Relaxed crystal structures

Cu2WS4 (I-42m), relaxed in vdW-DF-cx:
{"group": "I-42m", "cell": {"a": 5.38, "c": 10.037}, "sites": [["Cu", "4c", 0, 0.5, 0], ["W", "2a", 0, 0, 0], ["S", "8i", 0.2396, 0.2396, 0.1299]]}

Ag2WS4 (I-42m), relaxed in vdW-DF-cx:
{"group": "I-42m", "cell": {"a": 5.836, "c": 9.664}, "sites": [["Ag", "4c", 0, 0.5, 0], ["W", "2a", 0, 0, 0], ["S", "8i", 0.2141, 0.2141, 0.1438]]}

Li2WS4 (I-42m), relaxed in vdW-DF-cx:
{"group": "I-42m", "cell": {"a": 6.069, "c": 9.198}, "sites": [["Li", "4c", 0, 0.5, 0], ["W", "2a", 0, 0, 0], ["S", "8i", 0.2124, 0.2124, 0.1346]]}

Li2WS4 (P-42m), relaxed in vdW-DF-cx:
{"group": "P-42m", "cell": {"a": 5.989, "c": 5.266}, "sites": [["Li", "2e", 0.5, 0, 0], ["W", "1a", 0, 0, 0], ["S", "4n", 0.2146, 0.2146, 0.2367]]}
